Relaxed point defects in ZnCN2 (I-42d)

Each is one defect in a periodic cell, named by the atoms that it adds and removes. Nearby atoms may have rearranged, and its site needn't be the most stable one. Unless it was free, the lattice is the bulk crystal's, which may come from another functional.

One interstitial H atom (C16HN32Zn16, atomic moments summing to 0.6 μB), loosely relaxed in r2SCAN:
65
Lattice="8.789 0 -5.4098 0 -8.789 -5.4098 0 8.789 -5.4098" pbc="T T T"
C 6.644 -0.562 -14.194
N 8.178 2.826 -13.985
N 6.141 -0.6 -13.075
C 8.211 2.293 -12.875
N 8.178 1.764 -11.772
Zn 2.1 -0.5 -11.615
C 6.571 -3.75 -11.484
Zn 6.652 0.46 -11.496
C 6.535 5.014 -11.48
N 3.752 -1.658 -11.273
N 5.064 1.695 -11.27
N 7.06 -3.703 -10.36
N 7.03 5.076 -10.362
C 3.786 -2.156 -10.155
C 5.018 2.197 -10.153
Zn 8.422 -2.168 -10.103
Zn 8.394 6.595 -10.144
N 1.661 0.603 -9.981
N 7.183 -0.58 -9.897
N 7.149 8.191 -9.9
N 5.018 -6.12 -9.045
N 3.749 -2.658 -9.034
N 5.048 2.697 -9.033
N 3.768 6.195 -9.024
C 2.179 0.577 -8.87
Zn 6.488 -4.79 -8.801
Zn 2.224 -3.963 -8.778
C 6.642 -0.562 -8.795
Zn 6.574 4.004 -8.781
Zn 2.347 4.839 -8.773
N 8.158 2.744 -8.576
N 0.618 -2.743 -8.528
N 2.692 0.623 -7.753
N 6.111 -0.614 -7.692
Zn 4.816 -2.152 -7.455
Zn 3.986 2.143 -7.469
C 8.196 2.246 -7.456
Zn 3.977 -6.618 -7.435
C 0.594 -2.22 -7.42
Zn 4.842 6.662 -7.436
N 2.733 -5.03 -7.195
N 6.017 -3.762 -7.185
N 2.792 3.754 -7.181
N 6.079 5.07 -7.197
C 0.276 6.102 -7.194
N 0.625 6.991 -6.389
N 0.643 -1.689 -6.314
N 8.155 1.748 -6.335
C 2.253 -4.991 -6.068
Zn 2.18 -0.384 -6.138
Zn 6.629 0.428 -6.093
C 2.269 3.797 -6.073
N 3.768 -1.626 -5.866
N 5.024 1.649 -5.864
N 1.743 3.767 -4.966
N 1.772 -5.03 -4.938
Zn 0.435 2.241 -4.751
C 4.985 2.161 -4.752
Zn 0.444 -6.567 -4.748
C 3.805 -2.112 -4.744
N 1.68 0.655 -4.537
C 2.196 0.617 -3.425
H 0.027 -3.978 -3.173
N 0.491 -3.06 -3.073
N 2.699 0.641 -2.307

One interstitial H atom (C40HN80Zn40, charge +1), loosely relaxed in r2SCAN:
161
Lattice="8.789 8.789 5.4098 -8.789 0 10.8197 13.1835 -4.3945 2.7049" pbc="T T T"
N 1.644 0.653 0.93
C 6.601 -0.61 2.023
C 2.18 0.604 2.034
N 9.399 -2.746 2.261
N 6.087 -0.65 3.136
N 2.715 0.618 3.137
C 9.372 -2.238 3.374
Zn 4.028 2.124 3.393
C 8.179 2.19 3.378
N 6.064 5.042 3.61
N 2.784 3.725 3.656
N 9.414 -1.734 4.494
N -0.638 1.741 4.465
N 8.16 1.667 4.488
Zn 2.201 -0.43 4.733
Zn 10.863 -0.401 4.714
Zn -2.18 0.425 4.717
Zn 6.609 0.379 4.742
C 11.018 3.786 4.74
C 6.583 5.006 4.722
C 2.235 3.781 4.752
N 3.766 -1.686 4.971
N 12.617 -1.469 5.019
N 13.641 1.355 5.038
N 5.053 1.643 4.994
H 13.274 0.378 5.125
N 1.686 3.764 5.846
N 10.487 3.759 5.844
N 7.102 5.04 5.832
C 3.801 -2.195 6.086
Zn 8.364 -2.234 6.09
C 12.606 -2.07 6.1
C 13.709 1.982 6.148
Zn 0.417 2.187 6.096
C 5.013 2.176 6.097
Zn 9.178 2.227 6.08
Zn 8.372 6.604 6.081
C 12.585 6.604 6.076
N 7.123 -0.659 6.335
N -1.658 -0.601 6.319
N 1.681 0.636 6.317
N 10.444 0.653 6.326
N 13.834 2.619 7.147
N 3.763 -2.706 7.2
N 5.04 2.707 7.202
N 3.775 6.068 7.2
N 12.556 6.077 7.184
C -2.184 -0.58 7.428
C 6.598 -0.617 7.443
C 2.2 0.602 7.429
C 10.967 0.612 7.433
Zn 6.579 4.006 7.431
Zn 10.984 4.834 7.431
C 6.599 8.209 7.43
Zn 15.451 4.004 7.455
Zn 2.22 4.789 7.46
N 9.43 -2.721 7.672
N -0.638 2.723 7.67
N 8.15 2.742 7.676
N 16.941 2.696 7.677
N 9.416 6.079 7.673
N -2.704 -0.628 8.538
N 2.72 0.635 8.538
N 11.499 0.64 8.539
N 6.082 8.172 8.542
N 6.074 -0.643 8.551
C 0.6 -2.204 8.78
Zn 4.796 -2.199 8.803
C 9.392 -2.207 8.785
C -0.608 2.209 8.783
Zn 3.997 2.188 8.793
C 8.183 2.22 8.784
Zn 12.743 2.193 8.849
C 16.983 2.185 8.794
Zn 4.814 6.618 8.795
C 9.382 6.595 8.785
Zn 13.595 6.591 8.784
N 6.06 -3.765 9.034
N 2.73 3.749 9.048
N 11.525 3.767 9.01
N 20.301 3.783 9.025
N 6.071 5.046 9.029
N 14.823 4.982 9.029
N 0.638 -1.689 9.893
N 9.427 -1.692 9.897
N -0.648 1.698 9.897
N 8.148 1.697 9.894
N 9.417 7.111 9.896
C 6.577 -3.799 10.145
Zn 2.186 -0.409 10.123
Zn 10.977 -0.416 10.137
Zn -2.191 0.409 10.14
Zn 6.608 0.413 10.123
C 11.001 3.807 10.122
C 6.583 5.01 10.142
C 15.351 4.959 10.139
Zn -6.614 -0.396 10.154
C 2.213 3.783 10.16
N 3.757 -1.663 10.397
N -3.764 1.676 10.384
N 5.035 1.667 10.395
N 13.85 1.679 10.373
N 3.763 7.118 10.387
N 10.48 3.774 11.23
N 15.87 5.006 11.247
N 7.095 -3.763 11.256
N 1.696 3.747 11.272
N 7.095 5.047 11.256
Zn -0.412 -2.199 11.478
C 3.788 -2.152 11.52
Zn 8.38 -2.228 11.479
C -3.813 2.203 11.488
Zn 0.393 2.218 11.489
C 5.017 2.163 11.512
Zn 9.21 2.212 11.472
C 13.8 2.187 11.492
C 3.798 6.595 11.496
Zn 8.373 6.601 11.491
N -1.674 -0.639 11.729
N 7.118 -0.642 11.72
N 1.645 0.627 11.72
N 10.465 0.645 11.723
N 3.743 -2.645 12.644
N -3.8 2.742 12.593
N 5.075 2.661 12.636
N 13.825 2.691 12.606
N 3.766 6.074 12.606
C 6.632 -0.6 12.84
C 2.153 0.59 12.832
C 10.976 0.605 12.838
Zn -2.208 3.983 12.844
Zn 6.577 4.003 12.835
Zn 10.993 4.817 12.835
Zn 15.377 3.974 12.862
Zn 2.211 4.803 12.861
N -0.656 2.708 13.087
N 8.174 2.753 13.076
N 0.64 6.062 13.089
N 9.421 6.071 13.077
N 6.141 -0.631 13.969
N 2.663 0.624 13.951
N 11.488 0.633 13.952
Zn 3.942 2.161 14.145
Zn 4.808 -2.152 14.226
Zn 12.774 2.177 14.2
C 8.193 2.26 14.192
C 0.602 6.586 14.198
Zn 4.806 6.617 14.194
N 11.517 3.76 14.422
N 6.047 5.016 14.447
N 2.763 3.751 14.454
N 8.144 1.774 15.323
N 0.633 7.108 15.307
Zn 6.915 0.271 15.511
C 11.01 3.809 15.536
C 6.569 4.985 15.556
N 3.756 7.13 15.789
N 10.499 3.787 16.652
N 7.092 5.024 16.665
Zn 9.241 2.243 16.909
Zn 11.012 4.823 18.244

One interstitial H atom (C40HN80Zn40, charge -1), relaxed in r2SCAN:
161
Lattice="8.789 8.789 5.4098 -8.789 0 10.8197 13.1835 -4.3945 2.7049" pbc="T T T"
N 1.713 0.697 0.871
C 6.619 -0.588 2.04
C 2.213 0.627 1.989
N 9.423 -2.727 2.281
N 2.717 0.636 3.107
N 6.113 -0.626 3.155
C 9.397 -2.208 3.39
Zn 3.972 2.169 3.376
C 8.203 2.212 3.398
N 2.712 3.757 3.625
N 6.128 5.06 3.671
N 9.436 -1.686 4.5
N -0.657 1.666 4.473
N 8.177 1.706 4.515
Zn 2.047 -0.566 4.554
Zn 10.986 -0.405 4.737
Zn -2.188 0.352 4.721
Zn 6.612 0.426 4.748
C 2.187 3.783 4.734
C 10.999 3.798 4.758
C 6.631 5.034 4.795
N 3.782 -1.673 4.939
N 12.55 -1.673 4.964
N 5.057 1.698 4.959
N 13.807 1.677 4.977
N 1.663 3.738 5.842
N 10.513 3.774 5.881
N 7.128 5.076 5.913
C 12.681 6.56 6.049
C 3.791 -2.178 6.051
Zn 8.398 -2.213 6.094
C 12.572 -2.205 6.07
Zn 0.42 2.139 6.063
C 5.001 2.204 6.074
C 13.782 2.19 6.091
Zn 9.218 2.253 6.112
N 1.7 0.591 6.247
Zn 8.524 6.613 6.183
N -1.69 -0.644 6.344
N 7.139 -0.633 6.332
N 10.466 0.65 6.331
N 7.109 8.147 6.325
N 12.754 5.986 7.125
N 3.725 -2.681 7.175
N 5.015 2.713 7.19
N 13.831 2.697 7.205
N 3.715 6.068 7.197
C 6.609 -0.6 7.438
C 2.197 0.568 7.364
C 10.981 0.614 7.444
Zn 15.371 3.99 7.436
Zn 2.157 4.795 7.439
Zn 10.981 4.973 7.449
C 6.577 8.166 7.426
C -2.205 -0.605 7.452
Zn 6.546 4.009 7.473
N 9.441 -2.736 7.686
N -0.622 2.69 7.665
N 8.135 2.746 7.692
N 16.937 2.713 7.682
N 9.726 6.438 7.66
N 6.08 -0.635 8.544
N 2.705 0.612 8.488
N 6.048 8.116 8.537
N -2.721 -0.646 8.567
N 11.495 0.652 8.558
Zn 4.783 -2.185 8.765
C 9.408 -2.215 8.795
C -0.595 2.183 8.783
Zn 3.953 2.171 8.764
C 8.174 2.218 8.798
Zn 12.749 2.242 8.787
C 16.951 2.192 8.792
Zn 4.76 6.587 8.802
Zn 13.612 6.596 8.779
C 9.147 6.277 8.862
N 6.047 -3.745 9.039
N 2.675 3.734 9.024
N 11.501 3.806 9.017
N 14.888 5.019 9.045
H 8.389 5.472 8.966
N 5.92 4.957 9.096
N 0.64 -1.674 9.917
N 9.441 -1.692 9.905
N -0.64 1.678 9.9
N 8.142 1.689 9.905
N 9.399 6.948 9.952
C 6.58 -3.778 10.145
Zn 2.187 -0.401 10.101
Zn 11.003 -0.425 10.143
Zn -2.217 0.41 10.149
Zn 6.585 0.417 10.14
C 2.173 3.777 10.142
C 10.988 3.809 10.131
Zn -6.582 -0.433 10.154
C 6.459 4.953 10.201
C 15.397 4.988 10.158
N 3.753 -1.666 10.369
N -3.753 1.709 10.392
N 4.995 1.656 10.373
N 13.787 1.682 10.382
N 3.722 7.116 10.397
N 7.11 -3.751 11.249
N 10.479 3.741 11.248
N 1.667 3.75 11.259
N 7 5.013 11.298
N 15.905 5.029 11.274
Zn -0.405 -2.199 11.502
C 3.779 -2.182 11.48
Zn 8.374 -2.187 11.499
C -3.784 2.226 11.504
Zn 0.4 2.184 11.503
C 4.967 2.163 11.49
Zn 9.207 2.196 11.495
C 13.759 2.203 11.492
Zn 8.372 6.535 11.512
C 3.765 6.587 11.502
N -1.665 -0.624 11.742
N 7.11 -0.623 11.734
N 1.687 0.635 11.721
N 10.47 0.618 11.738
N 3.739 -2.695 12.594
N -3.751 2.739 12.618
N 5.01 2.666 12.608
N 13.795 2.723 12.602
N 3.741 6.058 12.607
C 6.585 -0.577 12.843
C 2.194 0.598 12.838
Zn 10.978 4.825 12.83
C 10.978 0.593 12.855
Zn 6.565 3.935 12.877
Zn -2.194 4.008 12.887
Zn 15.354 3.994 12.863
Zn 2.167 4.8 12.862
N -0.633 2.718 13.101
N 8.145 2.681 13.094
N 0.615 6.069 13.079
N 9.353 5.985 13.152
N 6.055 -0.598 13.948
N 2.7 0.632 13.955
N 11.487 0.639 13.97
Zn 4.802 -2.19 14.179
Zn 3.962 2.196 14.208
C 8.194 2.174 14.21
Zn 12.754 2.212 14.202
C 9.363 6.548 14.238
C 0.581 6.611 14.183
Zn 4.802 6.573 14.187
N 11.502 3.776 14.436
N 2.706 3.757 14.452
N 6.043 4.991 14.462
N 8.168 1.664 15.325
N 0.608 7.147 15.281
C 10.977 3.809 15.544
Zn 6.583 0.414 15.56
C 6.582 4.978 15.563
N 3.761 7.107 15.775
N 10.452 3.776 16.651
N 7.12 5.027 16.664
Zn 9.218 2.187 16.924
Zn 10.998 4.786 18.259

One interstitial Mg atom (C16MgN32Zn16, charge +2), loosely relaxed in r2SCAN:
65
Lattice="8.789 0 -5.4098 0 -8.789 -5.4098 0 8.789 -5.4098" pbc="T T T"
C 6.483 -0.63 -14.265
N 8.021 2.492 -13.949
N 5.856 -0.618 -13.22
C 8.247 2.15 -12.794
N 8.424 1.81 -11.631
Zn 2.142 -0.362 -11.516
C 6.755 4.801 -11.509
C 6.448 -3.891 -11.447
Zn 5.629 0.06 -11.421
N 4.775 1.827 -11.313
N 3.941 -1.406 -11.224
Mg 8.774 -0.02 -10.831
N 7.386 4.826 -10.439
N 6.938 -4.006 -10.331
Zn 8.719 -3.175 -10.213
C 4.89 2.333 -10.204
C 3.958 -2.028 -10.146
Zn 8.417 6.624 -10.129
N 6.944 -0.359 -10.023
N 1.683 0.694 -9.928
N 7.076 8.073 -9.926
N 4.803 -6.173 -9.092
N 3.94 -2.63 -9.091
N 5.045 2.823 -9.093
N 3.727 5.957 -9.092
C 6.605 -0.533 -8.858
C 2.278 0.619 -8.858
Zn 6.448 -5.085 -8.765
Zn 2.294 -3.717 -8.754
Zn 6.543 4.08 -8.751
Zn 2.245 4.693 -8.74
N 0.716 -2.514 -8.532
N 8.164 2.901 -8.436
N 2.905 0.617 -7.813
N 6.266 -0.757 -7.703
Zn 3.694 -6.483 -7.477
Zn 5.056 -2.332 -7.475
Zn 4.079 2.239 -7.497
Zn 4.696 6.532 -7.498
C 0.498 -2.185 -7.372
C 8.153 2.276 -7.39
N 5.977 5.059 -7.156
N 2.61 -4.834 -7.143
N 6.139 -3.98 -7.148
N 2.836 3.741 -7.135
N 8.068 1.684 -6.318
N 0.695 7.082 -6.308
N 0.334 -1.854 -6.204
C 2.008 -4.83 -6.087
Zn 6.62 0.338 -6.113
Zn 3.132 -0.064 -6.011
C 2.336 3.882 -6.027
N 3.976 -1.839 -5.906
N 4.83 1.387 -5.811
N 1.39 -4.861 -5.008
N 1.822 3.984 -4.92
C 3.872 -2.343 -4.795
Zn 0.054 3.13 -4.825
Zn 0.331 -6.651 -4.718
C 4.799 2.009 -4.734
N 1.812 0.339 -4.609
C 2.151 0.509 -3.444
N 0.605 -2.944 -3.005
N 2.49 0.731 -2.288
C 0.614 -2.309 -1.965

One interstitial Mg atom (C16MgN32Zn16), loosely relaxed in r2SCAN:
65
Lattice="8.789 0 -5.4098 0 -8.789 -5.4098 0 8.789 -5.4098" pbc="T T T"
C 6.719 -0.573 -14.266
N 8.309 2.557 -13.858
N 6.159 -0.666 -13.178
C 8.213 2.068 -12.738
N 8.04 1.597 -11.62
C 6.62 5.002 -11.633
N 8.13 -6.55 -11.538
Zn 2.143 -0.478 -11.506
Zn 6.516 0.245 -11.458
C 6.46 -3.848 -11.415
N 3.758 -1.649 -11.416
N 4.983 1.569 -11.275
C 3.772 -2.449 -10.482
N 6.953 5.107 -10.45
N 6.91 -3.805 -10.259
Zn 8.417 -2.412 -10.191
C 4.947 2.116 -10.179
Zn 8.379 6.508 -10.194
N 6.922 -0.98 -9.936
N 1.703 0.58 -9.898
N 7.29 8.231 -9.941
N 3.871 -3.192 -9.518
N 5.102 -6.381 -9.06
N 4.973 2.663 -9.08
N 3.895 5.972 -9.104
Zn 2.219 -4.081 -8.873
C 7.302 -0.419 -8.863
Zn 6.402 4.076 -8.861
Zn 6.68 -5.172 -8.805
Mg 5.666 -2.431 -8.792
C 2.134 0.549 -8.755
Zn 2.35 4.778 -8.803
N 0.726 -2.735 -8.622
N 8.08 3.033 -8.441
N 7.669 -0.037 -7.8
N 2.582 0.604 -7.607
Zn 3.955 -6.729 -7.489
C 0.615 -2.267 -7.498
Zn 3.954 2.162 -7.465
Zn 4.854 6.63 -7.548
N 6.32 -3.827 -7.404
N 2.771 -5.083 -7.274
C 8.162 2.64 -7.282
Zn 4.557 -0.89 -7.151
N 2.712 3.702 -7.197
N 6.006 5 -7.129
N 0.558 -1.781 -6.372
N 0.735 6.884 -6.328
C 2.326 -5.021 -6.133
Zn 6.909 0.555 -6.125
C 2.118 3.72 -6.123
Zn 1.823 -0.283 -5.979
N 5.106 1.585 -5.962
N 3.527 -1.162 -5.456
N 1.886 -5.044 -4.99
N 1.542 3.706 -5.045
C 5.046 1.996 -4.805
Zn 0.593 -6.525 -4.657
C 3.702 -1.98 -4.581
Zn 0.182 2.312 -4.604
N 1.338 0.698 -4.373
C 1.954 0.63 -3.32
N 0.717 -2.804 -3.198
N 2.573 0.617 -2.264
C 0.676 -2.346 -2.057

One interstitial Mg atom (C16MgN32Zn16, charge +1, atomic moments summing to 0.6 μB), loosely relaxed in r2SCAN:
65
Lattice="8.789 0 -5.4098 0 -8.789 -5.4098 0 8.789 -5.4098" pbc="T T T"
C 6.514 -0.526 -14.241
N 8.155 2.574 -13.912
N 5.91 -0.51 -13.171
C 8.189 2.088 -12.8
N 8.124 1.605 -11.659
Zn 6.088 0.541 -11.568
C 6.632 -3.851 -11.467
Zn 2.166 -0.383 -11.535
C 6.672 4.953 -11.492
N 3.748 -1.618 -11.261
N 4.786 1.937 -11.292
Mg 8.654 -0.231 -10.856
N 7.199 -3.966 -10.384
N 7.156 5.034 -10.369
C 4.848 2.382 -10.15
C 3.83 -2.14 -10.15
Zn 8.396 6.653 -10.132
N 6.863 -0.442 -10.048
N 1.761 0.7 -9.927
N 7.086 8.181 -9.905
N 4.983 -6.097 -9.037
N 3.84 -2.672 -9.046
N 4.976 2.812 -9.013
N 3.876 5.993 -9.017
C 6.521 -0.52 -8.877
Zn 6.579 -4.912 -8.775
C 2.267 0.59 -8.816
Zn 6.558 4.067 -8.765
Zn 2.14 -3.744 -8.73
Zn 2.385 4.73 -8.687
N 0.648 -2.499 -8.536
N 8.103 2.759 -8.519
N 6.176 -0.671 -7.714
N 2.792 0.564 -7.706
Zn 3.794 -6.495 -7.541
Zn 4.969 -2.273 -7.481
C 0.368 -1.887 -7.473
Zn 4.031 2.134 -7.416
C 8.174 2.227 -7.416
Zn 4.833 6.616 -7.405
N 2.592 -4.938 -7.187
N 6.18 -3.837 -7.206
N 2.799 3.69 -7.1
N 6.091 5.087 -7.142
N 0.582 7.182 -6.373
N 8.163 1.694 -6.314
N 0.803 -1.816 -6.213
Zn 2.462 -0.631 -6.185
C 2.105 -4.909 -6.077
Zn 6.622 0.38 -6.118
C 2.276 3.797 -6
N 4.01 -1.765 -5.824
N 5.053 1.625 -5.832
N 1.562 -4.898 -4.957
Zn 0.219 -3.166 -4.922
N 1.75 3.844 -4.892
Zn 0.421 -6.622 -4.721
C 3.97 -2.287 -4.717
C 4.983 2.156 -4.732
Zn 0.373 2.47 -4.715
N 1.552 0.575 -4.594
C 2.068 0.59 -3.469
N 0.742 -2.874 -3.052
N 2.582 0.684 -2.368
C 0.626 -2.241 -2.014

One interstitial F atom (C16FN32Zn16, charge -1), relaxed in r2SCAN:
65
Lattice="8.789 0 -5.4098 0 -8.789 -5.4098 0 8.789 -5.4098" pbc="T T T"
C 6.69 -0.571 -14.283
N 8.211 2.841 -13.887
N 6.139 -0.576 -13.184
C 8.228 2.29 -12.793
Zn 1.808 -0.418 -11.661
N 8.179 1.732 -11.702
N 7.967 -6.529 -11.585
Zn 6.646 0.422 -11.552
C 6.531 -3.714 -11.485
C 6.462 5.022 -11.531
N 3.714 -1.556 -11.299
N 5.073 1.687 -11.307
N 7.035 -3.681 -10.368
N 6.92 5.054 -10.394
C 3.733 -2.085 -10.2
C 5.003 2.168 -10.184
Zn 8.354 6.443 -10.103
Zn 8.396 -2.192 -10.047
N 7.11 -0.626 -9.951
N 1.535 0.633 -9.964
N 7.246 8.152 -9.965
N 5.103 -6.184 -9.088
N 3.675 -2.607 -9.082
N 5.005 2.655 -9.057
N 3.786 6.124 -9.054
C 6.564 -0.572 -8.853
C 2.094 0.567 -8.874
Zn 6.553 -4.816 -8.826
Zn 2.232 -3.978 -8.829
Zn 6.469 4.02 -8.783
Zn 2.324 4.764 -8.779
N 0.572 -2.848 -8.48
N 8.116 2.851 -8.547
N 6.027 -0.575 -7.751
N 2.648 0.569 -7.776
Zn 4.014 -6.677 -7.513
Zn 4.762 -2.116 -7.514
Zn 4 2.048 -7.462
Zn 4.785 6.73 -7.454
C 0.56 -2.295 -7.386
C 8.11 2.543 -7.354
N 2.779 -5.067 -7.254
N 6.003 -3.723 -7.257
C 0.685 6.236 -7.347
F 8.781 -0.003 -7.182
N 2.764 3.662 -7.195
N 6.022 5.115 -7.192
N 0.615 -1.737 -6.295
Zn 6.974 0.418 -6.251
N 0.828 6.521 -6.168
C 2.321 -5.025 -6.117
Zn 2.15 -0.426 -6.139
C 2.256 3.706 -6.078
N 3.721 -1.692 -5.893
N 5.079 1.551 -5.894
N 1.865 -5.057 -4.98
N 1.753 3.675 -4.961
C 3.788 -2.176 -4.77
C 5.053 2.081 -4.796
Zn 0.433 -6.449 -4.692
Zn 0.398 2.19 -4.642
N 1.678 0.628 -4.543
C 2.217 0.573 -3.441
N 0.677 -2.861 -3.13
N 2.747 0.579 -2.335

One interstitial F atom (C16FN32Zn16, charge +1), loosely relaxed in r2SCAN:
65
Lattice="8.789 0 -5.4098 0 -8.789 -5.4098 0 8.789 -5.4098" pbc="T T T"
C 6.556 -0.596 -14.162
N 8.233 2.734 -13.95
N 6.049 -0.643 -13.047
C 8.196 2.221 -12.835
N 8.085 1.731 -11.716
C 6.554 -3.846 -11.486
Zn 2.721 -0.027 -11.483
Zn 6.548 0.451 -11.484
C 6.488 4.955 -11.456
N 3.734 -1.692 -11.31
N 4.898 1.625 -11.23
N 7.1 -3.783 -10.387
Zn 8.219 -2.171 -10.258
N 6.89 4.974 -10.301
C 3.752 -2.175 -10.177
C 4.885 2.129 -10.105
N 1.716 0.598 -9.958
N 7.05 -0.614 -9.894
Zn 8.156 6.481 -9.937
N 7.071 8.144 -9.866
N 5.11 -6.038 -9.051
N 3.712 -2.661 -9.058
N 3.811 6.003 -9.06
N 4.932 2.616 -8.987
Zn 6.656 -4.811 -8.776
Zn 2.146 -3.924 -8.779
C 6.561 -0.597 -8.768
C 2.196 0.55 -8.823
Zn 2.376 4.663 -8.831
Zn 6.496 3.862 -8.735
N 0.549 -2.749 -8.461
N 8.102 2.667 -8.539
N 2.664 0.581 -7.698
N 6.071 -0.654 -7.648
Zn 4.068 -6.391 -7.454
Zn 4.786 -2.213 -7.453
Zn 4.813 6.548 -7.468
C 0.555 -2.184 -7.376
Zn 3.914 2.131 -7.365
C 8.167 2.154 -7.426
N 2.753 -4.901 -7.188
N 6.091 -3.76 -7.206
N 2.681 3.721 -7.162
N 6.015 4.957 -7.173
N 0.619 -1.627 -6.287
N 8.151 1.64 -6.313
N 0.372 6.497 -6.207
C 2.223 -4.956 -6.086
Zn 6.576 0.393 -6.055
C 2.155 3.822 -6.058
Zn 2.209 -0.406 -6.048
N 3.746 -1.71 -5.851
N 5.022 1.654 -5.828
N 1.711 -5.077 -4.977
N 1.617 3.845 -4.96
C 3.81 -2.245 -4.752
Zn 0.428 -6.624 -4.745
C 5.029 2.205 -4.734
Zn 0.37 2.254 -4.735
N 1.832 0.873 -4.599
F 1.338 -1.376 -3.546
C 2.315 0.828 -3.474
N 0.71 -2.711 -3.209
N 2.803 0.853 -2.355
C 0.469 -2.502 -1.942

One interstitial F atom (C16FN32Zn16, atomic moments summing to 0.8 μB), relaxed in r2SCAN:
65
Lattice="8.789 0 -5.4098 0 -8.789 -5.4098 0 8.789 -5.4098" pbc="T T T"
C 6.692 -0.57 -14.277
N 8.196 2.833 -13.896
N 6.142 -0.577 -13.177
C 8.22 2.287 -12.799
N 8.179 1.733 -11.706
N 7.96 -6.522 -11.584
Zn 1.831 -0.423 -11.649
C 6.524 -3.73 -11.496
Zn 6.652 0.412 -11.54
C 6.467 5.022 -11.532
N 3.711 -1.568 -11.314
N 5.074 1.676 -11.307
N 7.029 -3.71 -10.378
N 6.928 5.053 -10.396
C 3.736 -2.087 -10.21
C 5.001 2.164 -10.187
Zn 8.388 -2.221 -10.073
Zn 8.348 6.457 -10.096
N 1.542 0.628 -9.961
N 7.244 8.157 -9.96
N 7.123 -0.65 -9.941
N 5.097 -6.187 -9.087
N 3.684 -2.602 -9.089
N 5.002 2.658 -9.062
N 3.783 6.125 -9.058
C 2.096 0.564 -8.867
Zn 6.551 -4.82 -8.819
Zn 2.235 -3.972 -8.821
C 6.582 -0.583 -8.841
Zn 6.441 4.029 -8.8
Zn 2.345 4.753 -8.8
N 0.586 -2.84 -8.483
N 8.111 2.869 -8.544
N 2.646 0.57 -7.768
N 6.039 -0.573 -7.741
Zn 4.019 -6.678 -7.503
Zn 4.764 -2.114 -7.504
Zn 4.004 2.041 -7.478
Zn 4.785 6.738 -7.478
C 0.565 -2.293 -7.387
C 8.106 2.556 -7.354
C 0.681 6.227 -7.357
N 2.78 -5.068 -7.258
N 6.006 -3.722 -7.258
N 2.772 3.67 -7.201
N 6.017 5.113 -7.201
F 8.786 -0.004 -7.079
N 0.608 -1.739 -6.294
Zn 6.954 0.421 -6.241
N 0.826 6.519 -6.178
C 2.318 -5.026 -6.123
Zn 2.136 -0.417 -6.13
C 2.264 3.725 -6.086
N 3.714 -1.68 -5.892
N 5.079 1.562 -5.9
N 1.857 -5.059 -4.987
N 1.759 3.704 -4.969
C 3.785 -2.17 -4.773
C 5.049 2.084 -4.797
Zn 0.44 -6.464 -4.684
Zn 0.399 2.214 -4.663
N 1.674 0.648 -4.533
C 2.21 0.578 -3.43
N 0.675 -2.876 -3.136
N 2.747 0.57 -2.328

One interstitial Li atom (C16LiN32Zn16, charge -1), loosely relaxed in r2SCAN:
65
Lattice="8.789 0 -5.4098 0 -8.789 -5.4098 0 8.789 -5.4098" pbc="T T T"
C 6.523 -0.575 -14.281
N 8.179 2.476 -13.934
N 5.932 -0.481 -13.207
C 8.771 2.153 -12.822
Zn 6.346 1.322 -12.305
N 8.139 1.816 -11.706
Zn 2.191 -0.422 -11.552
C 6.569 4.986 -11.478
C 6.591 -3.878 -11.408
N 3.766 -1.663 -11.275
N 4.646 1.789 -11.287
Li 8.556 0.043 -10.99
N 7.088 5.03 -10.363
N 7.074 -3.973 -10.285
C 4.808 2.247 -10.169
C 3.805 -2.139 -10.147
Zn 8.356 6.578 -10.147
Zn 8.396 -2.492 -10.035
N 1.755 0.581 -9.927
N 7.123 8.129 -9.935
N 7.368 -0.786 -9.747
N 4.718 -6.003 -9.111
N 3.759 -2.619 -9.02
N 5.053 2.692 -9.046
N 3.834 6.017 -8.997
Zn 2.2 -3.847 -8.799
C 2.302 0.509 -8.838
Zn 6.556 3.992 -8.753
C 6.752 -0.694 -8.708
Zn 2.322 4.678 -8.705
Zn 6.591 -5.179 -8.589
N 0.613 -2.622 -8.525
N 8.219 2.845 -8.491
N 6.095 -0.631 -7.661
N 2.868 0.495 -7.748
Zn 3.679 -6.519 -7.523
Zn 4.042 2.101 -7.46
C 0.576 -2.168 -7.393
Zn 4.871 -2.186 -7.445
C 8.263 2.237 -7.427
Zn 4.887 6.63 -7.404
N 2.538 -4.914 -7.208
N 6.06 -3.802 -7.183
N 2.938 3.753 -7.092
N 6.119 5.062 -7.127
N 8.249 1.637 -6.359
N 0.668 7.04 -6.308
N 0.627 -1.714 -6.248
C 2.132 -4.936 -6.053
Zn 2.333 -0.448 -6.122
Zn 6.646 0.436 -6.1
C 2.35 3.828 -6.025
N 3.795 -1.757 -5.818
N 5.058 1.639 -5.839
N 1.753 3.864 -4.954
N 1.736 -5.065 -4.904
C 4.835 2.204 -4.771
Zn 0.331 2.479 -4.79
Zn 0.43 -6.655 -4.68
C 3.84 -2.263 -4.7
N 1.576 0.616 -4.617
C 2.041 0.58 -3.483
N 0.744 -2.885 -3.066
N 2.511 0.647 -2.352
C 0.67 -2.322 -1.982
